Relaxed structures: Fm-3m NiSi2(111) on P63/mmc Ru(0001)

7 cells of NiSi2(111) on 13 of Ru(0001), with [1-32] along [7-5-20]; the film is strained by −3.2% and −3.2% in the plane and +2.8% along its normal. The learned potential PET-MAD placed the film on the substrate, for up to three pairs of terminations. DFT then relaxed up to 6 Å on each side of the interface, with the rest of the substrate held and the rest of the film rigid, and the same atoms of each slab alone.

The interface (28 Ni, 78 Ru and 56 Si atoms), relaxed in r2SCAN+rVV10:
162
Lattice="-2.6992 9.3502 0 -6.7479 -7.0126 0 0 0 38.4" pbc="T T F"
Ru -6.747 -5.455 7.422
Ru -5.397 -3.118 7.422
Ru -6.747 -0.78 7.422
Ru -4.048 -0.78 7.422
Ru -1.349 -0.78 7.422
Ru -8.097 1.557 7.422
Ru -5.397 1.557 7.422
Ru -2.698 1.557 7.422
Ru -6.747 3.895 7.422
Ru -4.048 3.895 7.422
Ru -1.349 3.895 7.422
Ru -5.397 6.232 7.422
Ru -2.698 6.232 7.422
Ru -6.748 -3.896 9.474
Ru -4.049 -3.896 9.474
Ru -8.097 -1.558 9.474
Ru -5.398 -1.558 9.474
Ru -2.699 -1.558 9.474
Ru -6.748 0.78 9.474
Ru -4.049 0.78 9.474
Ru -1.349 0.78 9.474
Ru -8.097 3.117 9.474
Ru -5.398 3.117 9.474
Ru -2.699 3.117 9.474
Ru -4.049 5.455 9.474
Ru -2.699 7.792 9.474
Ru -6.749 -5.455 11.626
Ru -5.399 -3.118 11.626
Ru -6.749 -0.78 11.626
Ru -4.049 -0.78 11.626
Ru -1.35 -0.78 11.626
Ru -8.098 1.557 11.626
Ru -5.399 1.557 11.626
Ru -2.7 1.557 11.626
Ru -6.749 3.895 11.626
Ru -4.049 3.895 11.626
Ru -1.35 3.895 11.626
Ru -5.399 6.232 11.626
Ru -2.7 6.232 11.626
Ru -6.741 -3.895 13.775
Ru -4.049 -3.887 13.761
Ru -2.711 -1.554 13.776
Ru -8.105 -1.546 13.769
Ru -5.387 -1.548 13.77
Ru -6.744 0.782 13.765
Ru -4.052 0.782 13.763
Ru -1.344 0.792 13.763
Ru -8.104 3.13 13.769
Ru -5.4 3.136 13.779
Ru -2.702 3.128 13.767
Ru -4.05 5.455 13.772
Ru -2.694 7.803 13.768
Ru -6.747 -5.46 15.897
Ru -5.406 -3.092 15.893
Ru -6.74 -0.803 15.87
Ru -4.051 -0.779 15.899
Ru -1.367 -0.795 15.88
Ru -8.079 1.575 15.868
Ru -5.403 1.577 15.886
Ru -2.701 1.553 15.867
Ru -6.77 3.877 15.892
Ru -4.05 3.897 15.898
Ru -1.323 3.891 15.88
Ru -5.368 6.225 15.894
Ru -2.724 6.229 15.868
Ru -4.047 -3.897 17.867
Ru -8.135 -1.568 17.915
Ru -6.724 0.749 17.909
Ru -1.425 0.752 17.934
Ru -4.031 0.862 17.947
Ru -2.633 3.066 17.932
Ru -2.681 7.822 17.907
Ru -5.428 -1.522 18.012
Ru -8.113 3.074 18.01
Ru -3.999 5.465 18.014
Ru -6.7 -3.846 18.092
Ru -2.665 -1.623 18.099
Ru -5.475 3.122 18.108
Si -7.171 -5.487 19.872
Si -7.033 -1.996 19.91
Si -3.848 -0.413 19.869
Si -6.899 1.901 19.912
Si -3.811 3.527 19.868
Si -3.591 7.084 19.911
Si -4.037 -3.911 20.147
Ni -2.699 1.554 20.552
Ni -5.962 -0.128 20.708
Ni -9.046 1.894 20.709
Ni -2.505 5.228 20.7
Ni -6.178 -3.801 20.933
Ni -2.879 -2.106 20.937
Ni -5.76 3.541 20.941
Si -1.713 -0.286 21.528
Si -8.086 -0.003 21.492
Si -4.777 1.629 21.538
Si -1.582 3.324 21.527
Si -5.019 -1.996 21.608
Si -7.899 3.648 21.61
Si -4.593 5.345 21.605
Si -5.975 -0.111 23.022
Si -2.692 1.552 22.953
Si -9.056 1.875 23.022
Si -2.486 5.231 23.017
Si -6.181 -3.797 23.155
Si -2.881 -2.099 23.157
Si -5.761 3.541 23.159
Ni -1.715 -0.3 23.916
Ni -8.087 -0.004 23.896
Ni -4.787 1.635 23.921
Ni -1.573 3.329 23.913
Ni -5.024 -1.994 23.953
Ni -7.9 3.647 23.953
Ni -4.597 5.349 23.951
Si -4.038 -3.898 24.733
Si -7.145 -1.895 24.742
Si -6.921 1.762 24.743
Si -3.449 7.142 24.741
Si -3.835 -0.229 24.762
Si -0.572 1.457 24.761
Si -3.661 3.442 24.761
Si -4.999 -2.004 26.259
Si -1.722 -0.335 26.259
Si -8.084 -0.001 26.259
Si -4.806 1.669 26.259
Si -1.529 3.339 26.259
Si -7.891 3.672 26.259
Si -4.613 5.342 26.259
Ni -4.036 -3.898 27.076
Ni -7.121 -1.894 27.076
Ni -3.844 -0.225 27.076
Ni -0.566 1.445 27.076
Ni -6.928 1.779 27.076
Ni -3.651 3.449 27.076
Ni -3.458 7.122 27.076
Si -6.156 -3.786 27.93
Si -2.879 -2.116 27.93
Si -5.964 -0.113 27.93
Si -2.686 1.557 27.93
Si -9.048 1.891 27.93
Si -5.771 3.561 27.93
Si -2.493 5.23 27.93
Si -4.039 -3.894 29.45
Si -7.124 -1.891 29.45
Si -3.846 -0.221 29.45
Si -0.569 1.449 29.45
Si -6.931 1.783 29.45
Si -3.654 3.452 29.45
Si -3.461 7.126 29.45
Ni -6.16 -3.783 30.23
Ni -2.883 -2.114 30.23
Ni -5.968 -0.11 30.23
Ni -2.69 1.56 30.23
Ni -9.052 1.893 30.23
Ni -5.775 3.563 30.23
Ni -2.497 5.233 30.23
Si -5.004 -2.001 31.04
Si -1.726 -0.332 31.04
Si -8.089 0.002 31.04
Si -4.811 1.672 31.04
Si -1.534 3.342 31.04
Si -7.896 3.676 31.04
Si -4.618 5.345 31.04

The strained slab of Fm-3m NiSi2(111) alone (28 Ni and 56 Si atoms), relaxed in r2SCAN+rVV10:
84
Lattice="-2.6992 9.3502 0 -6.7479 -7.0126 0 0 0 25.6" pbc="T T F"
Si -4.048 -3.894 7.328
Si -7.132 -1.89 7.328
Si -3.855 -0.22 7.328
Si -0.577 1.449 7.328
Si -6.939 1.783 7.328
Si -3.662 3.453 7.328
Si -3.469 7.126 7.328
Ni -6.168 -3.785 8.09
Ni -2.89 -2.115 8.09
Ni -5.975 -0.112 8.09
Ni -2.697 1.558 8.09
Ni -9.06 1.892 8.09
Ni -5.782 3.562 8.09
Ni -2.505 5.231 8.09
Si -5.01 -2.004 8.848
Si -1.733 -0.334 8.848
Si -8.095 0 8.848
Si -4.818 1.67 8.848
Si -1.54 3.339 8.848
Si -7.902 3.673 8.848
Si -4.625 5.343 8.848
Si -6.17 -3.786 10.377
Si -2.892 -2.117 10.377
Si -5.977 -0.113 10.377
Si -2.7 1.557 10.377
Si -9.062 1.891 10.377
Si -5.784 3.56 10.377
Si -2.507 5.23 10.377
Ni -5.009 -2.005 11.216
Ni -1.732 -0.335 11.216
Ni -8.094 -0.001 11.216
Ni -4.817 1.668 11.216
Ni -1.539 3.338 11.216
Ni -7.902 3.672 11.216
Ni -4.624 5.341 11.216
Si -4.042 -3.897 12.041
Si -7.127 -1.893 12.041
Si -3.849 -0.223 12.041
Si -0.572 1.446 12.041
Si -6.934 1.78 12.041
Si -3.656 3.45 12.041
Si -3.463 7.123 12.041
Si -5.001 -2.008 13.547
Si -1.724 -0.338 13.547
Si -8.086 -0.004 13.547
Si -4.808 1.665 13.547
Si -1.531 3.335 13.547
Si -7.893 3.669 13.547
Si -4.616 5.339 13.547
Ni -4.039 -3.901 14.365
Ni -7.123 -1.898 14.365
Ni -3.846 -0.228 14.365
Ni -0.568 1.442 14.365
Ni -6.931 1.776 14.365
Ni -3.653 3.445 14.365
Ni -3.46 7.119 14.365
Si -6.159 -3.789 15.219
Si -2.881 -2.12 15.219
Si -5.966 -0.116 15.219
Si -2.688 1.554 15.219
Si -9.05 1.887 15.219
Si -5.773 3.557 15.219
Si -2.495 5.227 15.219
Si -4.041 -3.898 16.738
Si -7.126 -1.894 16.738
Si -3.848 -0.224 16.738
Si -0.571 1.445 16.738
Si -6.933 1.779 16.738
Si -3.656 3.449 16.738
Si -3.463 7.122 16.738
Ni -6.162 -3.787 17.518
Ni -2.885 -2.117 17.518
Ni -5.97 -0.114 17.518
Ni -2.692 1.556 17.518
Ni -9.054 1.89 17.518
Ni -5.777 3.56 17.518
Ni -2.499 5.229 17.518
Si -5.006 -2.005 18.328
Si -1.728 -0.335 18.328
Si -8.091 -0.001 18.328
Si -4.813 1.669 18.328
Si -1.536 3.338 18.328
Si -7.898 3.672 18.328
Si -4.62 5.342 18.328
